Relaxed structures from a DFT study of a Si dangling bond (backed by two O and one Ge) near the interface of SiO2 on Ge(001)

They can include metastable forms and reference structures, such as a clean host or a free molecule. Learned potentials proposed many of the starting structures, and made any amorphous part.

A reaction's end (FGe96H4O71Si30, net moment 1 μB), relaxed in HSE06:
202
Lattice="11.3532 0 0 0 11.3532 0 -0.0758 -0.4005 28.642" pbc="T T T"
O 0.053 5.702 0.404
O 5.66 11.227 0.401
Ge 9.852 10.096 0.642
Ge 6.963 6.893 0.774
Ge 10.291 4.379 0.896
Ge 4.527 10.051 1.049
Ge 6.717 1.12 1.064
Ge 2.018 1.841 1.106
Ge 3.665 3.684 1.06
Ge 1.216 6.81 1.22
Ge 8.453 5.497 2.153
Ge 11.196 8.582 2.178
Ge 0.077 2.74 2.307
Ge 5.676 8.339 2.313
Ge 8.463 11.277 2.287
Ge 5.481 2.729 2.38
Ge 2.875 11.292 2.378
Ge 2.751 5.443 2.478
Ge 9.839 7.029 3.599
Ge 9.908 1.34 3.673
Ge 7.046 4.128 3.658
Ge 4.221 6.951 3.728
Ge 1.351 9.849 3.665
Ge 7.107 9.784 3.725
Ge 4.236 1.274 3.892
Ge 1.331 4.11 3.908
Ge 8.47 2.735 5.101
Ge 5.662 5.548 5.127
Ge 11.232 5.623 5.129
Ge 2.764 8.401 5.091
Ge 8.489 8.371 5.143
Ge 11.31 11.258 5.112
Ge 5.681 11.182 5.188
Ge 2.787 2.689 5.258
Ge 9.845 4.179 6.546
Ge 1.351 6.996 6.547
Ge 4.186 9.789 6.55
Ge 9.906 9.813 6.54
Ge 1.341 1.28 6.605
Ge 7.085 1.296 6.558
Ge 4.238 4.144 6.579
Ge 7.05 6.972 6.558
Ge 5.646 2.706 7.982
Ge 11.278 2.75 7.952
Ge 2.784 5.563 7.958
Ge 8.445 5.564 7.995
Ge 5.609 8.374 7.953
Ge 11.305 8.408 7.989
Ge 2.773 11.209 7.982
Ge 8.485 11.222 7.965
Ge 4.203 1.278 9.385
Ge 9.884 1.317 9.362
Ge 1.367 4.136 9.384
Ge 7.047 4.134 9.411
Ge 4.203 6.97 9.384
Ge 9.873 6.979 9.41
Ge 1.358 9.821 9.422
Ge 7.025 9.802 9.361
Ge 5.612 -0.151 10.798
Ge 11.284 -0.072 10.799
Ge 2.778 2.691 10.801
Ge 8.467 2.693 10.796
Ge 5.609 5.546 10.807
Ge 11.306 5.549 10.81
Ge 2.799 8.396 10.793
Ge 8.428 8.408 10.806
Ge 7.047 1.259 12.195
Ge 4.211 4.098 12.21
Ge 9.899 4.085 12.212
Ge 1.386 6.993 12.194
Ge 7.004 6.986 12.233
Ge 4.19 9.802 12.248
Ge 9.821 9.89 12.187
Ge 1.354 1.298 12.263
Ge 11.297 8.499 13.499
Ge 5.644 2.65 13.605
Ge 2.8 5.535 13.587
Ge 8.448 5.513 13.554
Ge 2.742 -0.163 13.677
Ge 8.404 -0.114 13.705
Ge 11.289 2.693 13.713
Ge 5.571 8.383 13.7
Ge 9.919 6.993 14.801
Ge 4.176 1.274 15.039
Ge 7.077 4.073 14.991
Ge 1.337 4.219 15.061
Ge 4.133 6.952 15.1
Ge 1.333 9.762 15.115
Ge 6.97 9.795 15.145
Ge 9.844 1.277 15.161
Ge 0.37 6.179 16.198
Ge 3.036 3.008 16.303
Ge 5.48 5.306 16.328
Ge 2.226 7.85 16.348
Ge 8.69 8.46 16.262
Ge 8.783 3.069 16.426
Ge 5.525 -0.106 16.532
Ge 11.001 10.915 16.509
H 9.867 4.137 16.58
O 9.934 9.555 16.821
O 4.222 4.192 16.87
O 6.603 1.012 17.369
O 10.855 6.041 17.749
O 2.427 2.342 17.835
O 6.444 5.691 17.774
O 8.262 7.636 17.751
H 2.52 8.175 17.81
O 4.589 10.433 17.82
O 8.348 2.725 18.113
O 5.71 8.104 18.116
O 11.269 -0.005 18.211
Si 6.929 7.081 18.448
Si 7.025 1.95 18.618
O 1.233 4.493 18.75
Si 5.16 9.386 18.923
O 5.865 2.985 19.009
Si 2.207 3.274 19.132
Si 0.121 5.58 19.164
O 8.934 10.586 19.341
Si 10.537 10.738 19.526
O 3.555 3.956 19.657
O 6.388 10.01 19.738
O 0.789 6.866 19.885
O 11.054 9.251 19.872
O 7.273 1.105 19.962
O 4.046 8.87 19.951
O 10.359 4.905 20.096
O 7.256 7.011 20.05
Si 5.054 3.749 20.151
Si 7.619 10.908 20.209
O 1.623 2.402 20.359
O 5.588 5.217 20.471
O 10.838 0.366 20.772
Si 0.486 8.191 20.762
O 9.539 2.619 21.194
Si 6.873 5.877 21.152
Si 9.551 4.231 21.31
O 8.048 4.786 21.271
Si 3.385 8.404 21.341
O 1.851 8.89 21.276
O 3.353 6.784 21.495
O 5.077 2.983 21.575
O 1.671 4.546 21.841
O 7.848 10.644 21.777
Si 10.427 1.448 21.888
Si 1.608 2.902 21.903
O 11.058 7.709 22.099
Si 2.651 5.696 22.48
O 0.346 2.17 22.566
O 6.479 6.388 22.648
O 4.165 9.117 22.563
O 10.279 4.591 22.711
O 2.862 2.436 22.79
Si 4.231 3.279 22.924
O 9.644 0.682 23.079
Si 8.162 0.061 23.161
O 3.851 4.841 23.167
O 7.146 1.292 23.395
O 1.74 6.575 23.485
O 4.819 0.16 23.587
Si 0.342 7.406 23.563
Si 4.319 10.013 23.899
O 8.3 5.332 24.14
Si 5.777 1.28 24.242
O 5.088 2.732 24.155
Si 9.888 5.144 24.17
Si 7.045 6.316 24.174
O 0.606 8.824 24.272
O 10.639 6.543 24.405
O 7.947 10.359 24.359
O 7.523 7.8 24.557
O 2.883 10.153 24.601
O 5.464 9.372 24.853
Si 7.055 9.238 25.104
Si 1.622 9.474 25.327
O 10.21 4.133 25.393
O 6.117 5.729 25.39
O 6.09 1.019 25.814
O 8.306 2.436 26.089
O 0.814 10.565 26.216
O 2.215 8.307 26.279
Si 9.201 3.694 26.581
O 7.404 9.295 26.692
Si 6.877 2.061 26.771
O 6.009 3.445 26.848
Si 6.531 4.981 26.787
O 8.159 4.91 26.929
F 10.76 6.905 27.241
Si 8.63 8.558 27.492
Si 0.824 10.849 27.81
O 9.977 3.293 27.933
H 10.937 6.187 27.854
Si 2.466 8.361 27.864
O 1.677 0.84 28.085
O 5.949 5.749 28.098
O 7.207 1.484 28.225
O 3.966 8.843 28.195
H 3.933 3.663 28.269
O 2.161 6.93 28.517
O 8.052 7.451 28.508
O 1.483 9.511 28.498
O 10.76 -0.338 28.563

A reaction's end (FGe96H4O71Si30, net moment 1 μB), relaxed in HSE06:
202
Lattice="11.3532 0 0 0 11.3532 0 -0.0758 -0.4005 28.642" pbc="T T T"
O 0.049 5.737 0.381
O 5.653 11.245 0.361
Ge 9.832 10.198 0.663
Ge 6.939 6.913 0.778
Ge 10.194 4.324 0.935
Ge 3.663 3.719 1.032
Ge 6.692 1.145 1.054
Ge 2.018 1.873 1.075
Ge 4.522 10.081 1.05
Ge 1.254 6.946 1.248
Ge 8.404 5.517 2.17
Ge 11.142 8.647 2.189
Ge 8.435 -0.028 2.299
Ge 0.075 2.732 2.306
Ge 5.665 8.37 2.314
Ge 2.858 -0.031 2.359
Ge 5.461 2.751 2.372
Ge 2.752 5.477 2.459
Ge 9.827 7.039 3.604
Ge 9.895 1.36 3.693
Ge 7.025 4.129 3.676
Ge 4.216 6.981 3.733
Ge 7.106 9.8 3.73
Ge 1.342 9.883 3.667
Ge 4.22 1.293 3.885
Ge 1.316 4.143 3.889
Ge 8.442 2.735 5.112
Ge 5.631 5.552 5.129
Ge 11.215 5.629 5.131
Ge 2.733 8.408 5.083
Ge 8.468 8.375 5.149
Ge 11.285 11.261 5.12
Ge 2.766 2.705 5.246
Ge 5.66 11.191 5.181
Ge 9.822 4.183 6.549
Ge 4.163 9.797 6.542
Ge 1.321 1.293 6.6
Ge 7.06 1.296 6.568
Ge 4.212 4.151 6.586
Ge 1.331 7.006 6.552
Ge 7.026 6.973 6.561
Ge 9.888 9.814 6.552
Ge 5.576 8.372 7.947
Ge 5.61 2.7 7.981
Ge 11.249 2.747 7.953
Ge 2.747 5.558 7.958
Ge 8.417 5.56 7.997
Ge 11.274 8.399 7.997
Ge 2.745 11.209 7.975
Ge 8.452 11.212 7.968
Ge 4.173 1.271 9.388
Ge 9.857 1.309 9.363
Ge 1.336 4.13 9.39
Ge 7.017 4.125 9.41
Ge 4.173 6.963 9.381
Ge 9.845 6.972 9.419
Ge 1.333 9.817 9.42
Ge 6.993 9.793 9.363
Ge 11.253 -0.086 10.799
Ge 2.741 2.676 10.801
Ge 8.434 2.68 10.794
Ge 5.575 5.534 10.803
Ge 11.267 5.531 10.813
Ge 2.767 8.384 10.79
Ge 8.389 8.392 10.804
Ge 5.575 11.187 10.797
Ge 7.014 1.243 12.193
Ge 4.179 4.083 12.207
Ge 9.865 4.069 12.218
Ge 1.355 6.975 12.189
Ge 6.97 6.973 12.235
Ge 9.789 9.874 12.183
Ge 1.324 1.284 12.267
Ge 4.158 9.788 12.251
Ge 11.267 8.48 13.491
Ge 5.611 2.633 13.601
Ge 2.766 5.515 13.586
Ge 8.409 5.496 13.553
Ge 2.71 -0.181 13.679
Ge 8.369 -0.133 13.7
Ge 11.254 2.669 13.713
Ge 5.534 8.363 13.699
Ge 9.892 6.974 14.795
Ge 4.15 1.254 15.041
Ge 7.042 4.057 14.991
Ge 1.305 4.194 15.06
Ge 4.101 6.934 15.101
Ge 1.302 9.74 15.11
Ge 6.939 9.774 15.14
Ge 9.814 1.254 15.16
Ge 0.343 6.161 16.193
Ge 3.007 2.986 16.302
Ge 5.443 5.286 16.328
Ge 2.196 7.832 16.344
Ge 8.665 8.443 16.252
Ge 8.76 3.054 16.414
Ge 5.512 -0.119 16.532
Ge 10.97 10.889 16.5
H 9.843 4.125 16.556
O 9.891 9.544 16.843
O 4.188 4.172 16.876
O 6.613 0.984 17.366
O 8.236 7.602 17.732
O 2.417 2.325 17.846
O 6.399 5.673 17.782
O 10.846 6.031 17.758
H 2.488 8.162 17.806
O 4.59 10.439 17.844
O 8.342 2.721 18.11
O 5.691 8.095 18.126
O 11.269 -0.018 18.198
Si 6.905 7.062 18.44
Si 7.029 1.929 18.608
O 1.253 4.498 18.749
Si 5.169 9.387 18.933
O 5.856 2.95 19.002
Si 2.213 3.269 19.134
Si 0.139 5.581 19.16
O 8.961 10.566 19.374
Si 10.563 10.736 19.527
O 3.563 3.942 19.673
O 6.414 9.994 19.737
O 0.816 6.867 19.878
O 11.1 9.259 19.886
O 7.293 1.094 19.958
O 7.25 6.995 20.041
O 4.065 8.892 19.983
Si 5.064 3.72 20.15
O 10.39 4.905 20.11
Si 7.636 10.899 20.216
O 1.623 2.411 20.37
O 5.61 5.18 20.483
O 10.874 0.379 20.762
Si 0.519 8.184 20.765
Si 6.888 5.863 21.146
O 9.56 2.622 21.208
Si 9.578 4.234 21.316
O 8.076 4.79 21.283
O 1.879 8.869 21.315
Si 3.418 8.398 21.365
O 3.398 6.775 21.494
O 5.091 2.951 21.575
O 7.845 10.649 21.791
Si 10.457 1.449 21.885
Si 1.626 2.908 21.912
O 1.694 4.552 21.859
O 11.082 7.684 22.096
Si 2.691 5.695 22.482
O 0.365 2.177 22.58
O 6.498 6.381 22.642
O 4.203 9.088 22.603
O 10.308 4.602 22.718
O 2.877 2.433 22.8
Si 4.253 3.267 22.922
O 9.681 0.669 23.071
Si 8.192 0.072 23.16
O 3.885 4.832 23.168
O 7.2 1.321 23.407
O 1.794 6.591 23.489
O 4.892 0.152 23.567
Si 0.392 7.418 23.552
Si 4.369 10.02 23.912
Si 5.821 1.287 24.236
O 5.11 2.728 24.157
Si 9.928 5.171 24.168
O 8.345 5.372 24.151
Si 7.069 6.332 24.162
O 0.646 8.857 24.226
O 10.72 6.545 24.431
O 7.978 10.381 24.371
O 7.532 7.82 24.535
O 2.924 10.21 24.59
O 5.501 9.402 24.905
Si 7.101 9.252 25.113
Si 1.643 9.533 25.28
O 10.242 4.167 25.406
O 6.143 5.74 25.377
O 6.121 1.029 25.813
O 8.333 2.45 26.098
O 2.225 8.361 26.238
O 0.82 10.619 26.163
Si 9.213 3.719 26.57
F 9.803 8.04 26.687
O 7.519 9.293 26.688
Si 6.896 2.076 26.771
O 6.031 3.461 26.84
Si 6.544 5.001 26.779
O 8.174 4.926 26.934
Si 8.641 8.599 27.613
Si 2.442 8.409 27.824
Si 0.809 10.904 27.758
O 10.045 3.36 27.909
O 1.663 0.891 28.045
H 0.192 5.238 28.086
O 5.951 5.776 28.077
O 7.228 1.508 28.227
H 3.936 3.701 28.241
O 3.941 8.811 28.227
O 2.018 6.962 28.397
O 1.466 9.565 28.448
O 10.734 -0.285 28.489
O 8.081 7.423 28.524

A reaction's end (FGe96H3O71Si30), relaxed in HSE06:
201
Lattice="11.3532 0 0 0 11.3532 0 -0.0758 -0.4005 28.642" pbc="T T T"
O 11.324 5.7 0.389
O 5.65 11.2 0.394
Ge 9.832 10.138 0.683
Ge 6.923 6.862 0.797
Ge 10.267 4.379 0.889
Ge 6.684 1.118 1.051
Ge 1.99 1.845 1.103
Ge 3.634 3.691 1.05
Ge 1.13 6.795 1.14
Ge 4.503 10.04 1.055
Ge 8.427 5.47 2.158
Ge 11.172 8.578 2.164
Ge 0.048 2.742 2.303
Ge 5.647 8.329 2.322
Ge 8.43 11.296 2.296
Ge 5.449 2.728 2.369
Ge 2.699 5.47 2.431
Ge 2.851 11.293 2.371
Ge 9.809 7.025 3.586
Ge 9.893 1.341 3.676
Ge 7.016 4.116 3.66
Ge 4.181 6.939 3.718
Ge 1.326 9.844 3.653
Ge 7.089 9.775 3.723
Ge 4.214 1.27 3.885
Ge 1.315 4.118 3.886
Ge 8.446 2.726 5.101
Ge 5.629 5.54 5.119
Ge 11.213 5.623 5.114
Ge 2.737 8.395 5.083
Ge 8.471 8.364 5.14
Ge 11.29 11.251 5.109
Ge 2.766 2.695 5.244
Ge 5.662 11.179 5.181
Ge 9.828 4.176 6.534
Ge 1.329 6.991 6.542
Ge 7.026 6.964 6.547
Ge 4.166 9.783 6.538
Ge 9.888 9.806 6.538
Ge 1.324 1.28 6.593
Ge 7.066 1.288 6.558
Ge 4.217 4.138 6.578
Ge 11.261 2.747 7.942
Ge 5.59 8.369 7.944
Ge 5.629 2.701 7.979
Ge 2.765 5.56 7.953
Ge 8.426 5.558 7.984
Ge 11.288 8.403 7.987
Ge 2.758 11.207 7.971
Ge 8.469 11.216 7.964
Ge 4.188 1.271 9.38
Ge 9.871 1.313 9.357
Ge 1.351 4.13 9.378
Ge 7.033 4.128 9.406
Ge 4.187 6.965 9.379
Ge 9.856 6.971 9.403
Ge 1.346 9.818 9.415
Ge 7.008 9.795 9.355
Ge 11.274 -0.076 10.795
Ge 2.765 2.687 10.796
Ge 8.456 2.69 10.792
Ge 5.597 5.542 10.802
Ge 11.292 5.543 10.805
Ge 2.787 8.393 10.788
Ge 8.414 8.402 10.799
Ge 5.6 11.197 10.793
Ge 7.038 1.253 12.191
Ge 4.2 4.092 12.205
Ge 9.889 4.08 12.21
Ge 1.375 6.986 12.188
Ge 6.994 6.98 12.229
Ge 4.18 9.797 12.244
Ge 9.811 9.883 12.18
Ge 1.346 1.293 12.26
Ge 11.287 8.49 13.494
Ge 5.636 2.644 13.602
Ge 2.791 5.53 13.584
Ge 8.44 5.51 13.552
Ge 2.736 -0.166 13.675
Ge 8.399 -0.118 13.699
Ge 11.283 2.69 13.71
Ge 5.562 8.379 13.694
Ge 9.914 6.987 14.804
Ge 4.173 1.267 15.042
Ge 7.071 4.067 14.986
Ge 1.332 4.214 15.062
Ge 4.129 6.947 15.096
Ge 1.326 9.753 15.105
Ge 6.964 9.79 15.136
Ge 9.843 1.27 15.158
Ge 0.367 6.175 16.203
Ge 3.034 3.004 16.303
Ge 5.479 5.303 16.325
Ge 2.224 7.847 16.344
Ge 8.683 8.459 16.258
Ge 8.784 3.066 16.416
Ge 5.531 -0.111 16.534
Ge 11.003 10.905 16.505
H 9.867 4.137 16.561
O 9.924 9.557 16.821
O 4.219 4.191 16.865
O 6.626 1 17.359
O 8.248 7.644 17.749
O 2.436 2.341 17.839
O 6.447 5.684 17.769
O 10.861 6.038 17.759
H 2.519 8.181 17.804
O 4.607 10.433 17.832
O 8.36 2.724 18.106
O 5.69 8.084 18.139
O 11.303 -0.025 18.205
Si 6.925 7.073 18.452
Si 7.041 1.94 18.609
O 1.256 4.5 18.748
Si 5.18 9.388 18.936
O 5.873 2.967 18.994
Si 2.225 3.279 19.134
Si 0.145 5.585 19.169
O 8.975 10.594 19.349
Si 10.577 10.738 19.532
O 3.577 3.959 19.654
O 6.437 9.996 19.716
O 0.822 6.873 19.879
O 11.087 9.254 19.898
O 7.295 1.099 19.955
O 7.271 6.999 20.05
O 4.076 8.912 19.994
Si 5.076 3.735 20.144
O 10.396 4.912 20.118
Si 7.653 10.905 20.206
O 1.643 2.413 20.366
O 5.623 5.194 20.473
O 10.884 0.38 20.765
Si 0.518 8.184 20.776
O 9.571 2.622 21.202
Si 6.9 5.866 21.156
Si 9.586 4.234 21.328
O 8.083 4.786 21.284
O 1.88 8.88 21.307
Si 3.418 8.406 21.37
O 3.397 6.782 21.485
O 5.096 2.96 21.563
O 7.872 10.642 21.775
Si 10.463 1.451 21.889
Si 1.636 2.91 21.91
O 1.702 4.555 21.85
O 11.09 7.676 22.106
Si 2.697 5.699 22.479
O 0.376 2.176 22.575
O 6.504 6.375 22.65
O 4.193 9.086 22.615
O 10.31 4.587 22.734
O 2.888 2.438 22.796
Si 4.263 3.273 22.916
O 9.681 0.672 23.071
Si 8.197 0.059 23.157
O 3.897 4.838 23.156
O 7.186 1.294 23.392
O 1.802 6.59 23.487
O 4.862 0.153 23.567
Si 0.393 7.402 23.568
Si 4.356 10.018 23.928
O 5.125 2.729 24.144
Si 5.811 1.276 24.228
Si 9.931 5.147 24.194
O 8.349 5.366 24.154
Si 7.07 6.319 24.177
O 0.643 8.843 24.24
O 10.726 6.522 24.439
O 7.986 10.363 24.36
O 7.522 7.81 24.551
O 2.917 10.19 24.619
O 5.503 9.409 24.907
Si 7.102 9.248 25.119
Si 1.636 9.506 25.308
O 10.227 4.132 25.421
O 6.141 5.721 25.385
O 6.104 1.011 25.803
O 8.304 2.44 26.078
O 0.807 10.584 26.196
O 2.213 8.329 26.257
Si 9.206 3.687 26.595
F 9.756 7.988 26.693
O 7.517 9.299 26.694
Si 6.88 2.058 26.763
O 6.011 3.44 26.848
Si 6.538 4.975 26.787
O 8.165 4.905 26.944
Si 8.618 8.574 27.624
Si 2.436 8.359 27.846
Si 0.805 10.859 27.793
O 9.942 3.238 27.952
O 1.657 0.847 28.079
O 5.937 5.745 28.089
O 7.199 1.466 28.215
O 3.938 8.802 28.218
H 3.915 3.642 28.255
O 2.064 6.919 28.433
O 10.737 -0.331 28.541
O 1.46 9.516 28.477
O 8.019 7.44 28.561
